Relaxed structures: SrRh2As2

Films of SrRh2As2 were cut with (001), (100) or (110) faces. Each has the bulk's composition, and bare surfaces. The in-plane lattice was held at the bulk's, and all atoms relaxed.

The (100) surface of SrRh2As2 (P21/c), 8.4 Å film, relaxed in r2SCAN:
40
Lattice="11.3818 0 0 0 8.4353 0 0 0 19.8735" pbc="T T F"
As 0.562 0.644 6.607
As 5.129 0.644 6.607
As 0.562 4.862 6.607
As 5.129 4.862 6.607
Sr 8.536 0.644 6.687
Sr 8.536 4.862 6.687
Rh 6.068 2.753 7.138
Rh 11.005 2.753 7.138
Rh 6.068 6.971 7.138
Rh 11.005 6.971 7.138
Sr 2.845 2.753 7.99
Sr 2.845 6.971 7.99
Rh 5.944 0.644 8.98
Rh 11.129 0.644 8.98
Rh 5.944 4.862 8.98
Rh 11.129 4.862 8.98
As 7.144 2.753 9.227
As 9.929 2.753 9.227
As 7.144 6.971 9.227
As 9.929 6.971 9.227
As 1.453 0.644 10.647
As 4.238 0.644 10.647
As 1.453 4.862 10.647
As 4.238 4.862 10.647
Rh 0.253 2.753 10.893
Rh 5.438 2.753 10.893
Rh 0.253 6.971 10.893
Rh 5.438 6.971 10.893
Sr 8.536 0.644 11.883
Sr 8.536 4.862 11.883
Rh 0.377 0.644 12.735
Rh 5.314 0.644 12.735
Rh 0.377 4.862 12.735
Rh 5.314 4.862 12.735
Sr 2.845 2.753 13.187
Sr 2.845 6.971 13.187
As 6.253 2.753 13.267
As 10.82 2.753 13.267
As 6.253 6.971 13.267
As 10.82 6.971 13.267

The (100) surface of SrRh2As2 (P21/c), 8.4 Å film, relaxed in PBEsol:
40
Lattice="11.0417 0 0 0 8.4081 0 0 0 19.8735" pbc="T T F"
As 0.592 0.642 6.595
As 4.929 0.642 6.595
As 0.592 4.846 6.595
As 4.929 4.846 6.595
Sr 8.281 0.642 6.65
Sr 8.281 4.846 6.65
Rh 5.86 2.744 7.122
Rh 10.702 2.744 7.122
Rh 5.86 6.948 7.122
Rh 10.702 6.948 7.122
Sr 2.76 2.744 8.089
Sr 2.76 6.948 8.089
Rh 5.752 0.642 8.968
Rh 10.811 0.642 8.968
Rh 5.752 4.846 8.968
Rh 10.81 4.846 8.968
As 6.948 2.744 9.198
As 9.615 2.744 9.198
As 6.947 6.948 9.198
As 9.615 6.948 9.198
As 1.427 0.642 10.676
As 4.094 0.642 10.676
As 1.427 4.846 10.676
As 4.094 4.846 10.676
Rh 0.231 2.744 10.906
Rh 5.29 2.744 10.906
Rh 0.231 6.948 10.906
Rh 5.29 6.948 10.906
Sr 8.281 0.642 11.784
Sr 8.281 4.846 11.784
Rh 0.339 0.642 12.751
Rh 5.182 0.642 12.751
Rh 0.339 4.846 12.751
Rh 5.182 4.846 12.751
Sr 2.76 2.744 13.223
Sr 2.76 6.948 13.223
As 6.113 2.744 13.278
As 10.45 2.744 13.279
As 6.113 6.948 13.279
As 10.45 6.948 13.278

The (110) surface of SrRh2As2 (P21/c), 7.8 Å film, relaxed in r2SCAN:
40
Lattice="8.4353 -0.0005 0 -0.4109 12.1343 0 0 0 20.1403" pbc="T T F"
As 2.55 1.606 6.764
As 6.768 1.606 6.764
As 0.236 7.673 6.764
As 4.454 7.673 6.764
Rh 0.443 0.936 7.578
Rh 4.661 0.935 7.578
Rh 2.347 7.003 7.578
Rh 6.564 7.002 7.578
Sr 0.382 4.374 7.678
Sr 4.599 4.374 7.678
Sr 2.285 10.441 7.678
Sr 6.503 10.441 7.678
Rh 2.551 1.721 9.261
Rh 6.769 1.72 9.261
Rh 0.237 7.788 9.261
Rh 4.454 7.788 9.261
As 0.445 0.674 9.906
As 4.663 0.674 9.906
As 2.348 6.741 9.906
As 6.566 6.741 9.906
As 2.542 3.916 10.235
As 6.759 3.916 10.235
As 0.228 9.983 10.235
As 4.445 9.983 10.235
Rh 0.436 2.869 10.879
Rh 4.653 2.869 10.879
Rh 2.339 8.936 10.879
Rh 6.557 8.936 10.879
Sr 2.605 0.216 12.462
Sr 6.823 0.216 12.462
Sr 0.291 6.283 12.462
Sr 4.508 6.283 12.462
Rh 2.544 3.654 12.562
Rh 6.761 3.654 12.562
Rh 0.229 9.722 12.562
Rh 4.447 9.721 12.562
As 0.436 2.984 13.376
As 4.654 2.984 13.376
As 2.34 9.051 13.376
As 6.557 9.051 13.376

The (110) surface of SrRh2As2 (P21/c), 7.8 Å film, relaxed in PBEsol:
40
Lattice="8.4081 0 0 -0.4089 11.8115 0 0 0 20.1403" pbc="T T F"
As 2.543 1.575 6.76
As 6.747 1.575 6.76
As 0.236 7.481 6.76
As 4.44 7.481 6.76
Rh 0.443 0.906 7.571
Rh 4.647 0.906 7.571
Rh 2.341 6.811 7.571
Rh 6.545 6.811 7.57
Sr 0.38 4.232 7.682
Sr 4.584 4.232 7.682
Sr 2.278 10.138 7.682
Sr 6.482 10.138 7.682
Rh 2.544 1.666 9.256
Rh 6.748 1.667 9.256
Rh 0.238 7.572 9.256
Rh 4.442 7.572 9.256
As 0.445 0.619 9.893
As 4.649 0.619 9.893
As 2.343 6.524 9.893
As 6.547 6.524 9.893
As 2.532 3.85 10.248
As 6.736 3.85 10.248
As 0.225 9.755 10.248
As 4.429 9.755 10.248
Rh 0.433 2.801 10.884
Rh 4.637 2.802 10.884
Rh 2.33 8.707 10.884
Rh 6.534 8.707 10.884
Sr 2.597 0.236 12.459
Sr 6.801 0.236 12.459
Sr 0.291 6.141 12.459
Sr 4.495 6.141 12.459
Rh 2.534 3.562 12.57
Rh 6.738 3.562 12.57
Rh 0.228 9.468 12.57
Rh 4.432 9.468 12.57
As 0.434 2.893 13.381
As 4.638 2.893 13.381
As 2.332 8.799 13.381
As 6.536 8.799 13.381
